Relaxed crystal structures

Hf2WRe3 (P63/mmc), relaxed in r2SCAN:
{"group": "P6_3/mmc", "cell": {"a": 5.306, "c": 8.57}, "sites": [["Hf", "4f", "1/3", "2/3", 0.0617], ["W", "2a", 0, 0, 0], ["Re", "6h", 0.8278, 0.6556, 0.25]]}

Hf2WRe3 (Ama2), relaxed in r2SCAN:
{"group": "Ama2", "cell": {"a": 8.65, "b": 9.136, "c": 5.275}, "sites": [["Hf", "8c", 0.0609, 0.3336, 0], ["Re", "4a", 0, 0, -0.0012], ["Re", "4b", 0.25, 0.8283, 0.0011], ["Re", "4b", 0.25, 0.0862, 0.7442], ["W", "4b", 0.25, 0.0851, 0.2549]]}

Hf2WTc3 (Ama2), relaxed in r2SCAN:
{"group": "Ama2", "cell": {"a": 8.695, "b": 9.084, "c": 5.197}, "sites": [["Hf", "8c", 0.062, 0.3343, 0], ["Tc", "4a", 0, 0, 0.0021], ["Tc", "4b", 0.25, 0.8272, 0.0001], ["Tc", "4b", 0.25, 0.086, 0.7438], ["W", "4b", 0.25, 0.0847, 0.253]]}

Hf2Re3Os (Ama2), relaxed in r2SCAN:
{"group": "Ama2", "cell": {"a": 8.534, "b": 8.947, "c": 5.33}, "sites": [["Hf", "8c", 0.0628, 0.3318, 0], ["Re", "4a", 0, 0, -0.0082], ["Re", "4b", 0.25, 0.828, 0.0034], ["Re", "4b", 0.25, 0.0861, 0.7453], ["Os", "4b", 0.25, 0.0862, 0.2645]]}

Hf2MoRe3 (Ama2), relaxed in r2SCAN:
{"group": "Ama2", "cell": {"a": 8.644, "b": 9.12, "c": 5.269}, "sites": [["Hf", "8c", 0.0607, 0.3334, 0], ["Re", "4a", 0, 0, -0.0026], ["Re", "4b", 0.25, 0.8284, 0.0013], ["Re", "4b", 0.25, 0.0862, 0.7444], ["Mo", "4b", 0.25, 0.0854, 0.2559]]}

Hf2Ti3Os (P3112), relaxed in r2SCAN:
{"group": "P3_112", "cell": {"a": 8.08, "c": 5.68}, "sites": [["Os", "3a", 0.1095, 0.8905, "1/3"], ["Hf", "3a", 0.4493, 0.5507, "1/3"], ["Hf", "3a", 0.7691, 0.2309, "1/3"], ["Ti", "3b", 0.0987, 0.9013, "5/6"], ["Ti", "3b", 0.4427, 0.5573, "5/6"], ["Ti", "3b", 0.8075, 0.1925, "5/6"]]}

Hf2MoRe3 (Amm2), relaxed in r2SCAN:
{"group": "Amm2", "cell": {"a": 8.649, "b": 5.266, "c": 9.121}, "sites": [["Hf", "4c", 0.1916, 0, 0.3333], ["Hf", "4c", 0.3128, 0, 0.6664], ["Re", "4c", 0.2523, 0, -0.0012], ["Re", "2a", 0, 0, 0.8288], ["Mo", "4d", 0, 0.2549, 0.0859], ["Re", "2b", 0.5, 0, 0.1716], ["Re", "4e", 0.5, 0.2571, 0.9141]]}

Hf2MoRe3 (R-3m), relaxed in r2SCAN:
{"group": "R-3m", "cell": {"a": 5.296, "c": 12.818}, "sites": [["Hf", "6c", 0, 0, 0.3756], ["Mo", "3a", 0, 0, 0], ["Re", "9d", 0.5, 0, 0.5]]}

Hf2NbRe3 (Ama2), relaxed in r2SCAN:
{"group": "Ama2", "cell": {"a": 8.709, "b": 9.167, "c": 5.336}, "sites": [["Hf", "8c", 0.0595, 0.3323, 0], ["Re", "4a", 0, 0, -0.0087], ["Re", "4b", 0.25, 0.83, 0.0032], ["Re", "4b", 0.25, 0.0868, 0.7479], ["Nb", "4b", 0.25, 0.085, 0.2558]]}

Hf2NbRe3 (Amm2), relaxed in r2SCAN:
{"group": "Amm2", "cell": {"a": 8.722, "b": 5.334, "c": 9.158}, "sites": [["Hf", "4c", 0.199, 0, 0.3333], ["Hf", "4c", 0.3164, 0, 0.6672], ["Re", "4c", 0.2567, 0, -0.0024], ["Re", "2a", 0, 0, 0.8324], ["Nb", "4d", 0, 0.253, 0.087], ["Re", "2b", 0.5, 0, 0.1709], ["Re", "4e", 0.5, 0.2568, 0.914]]}
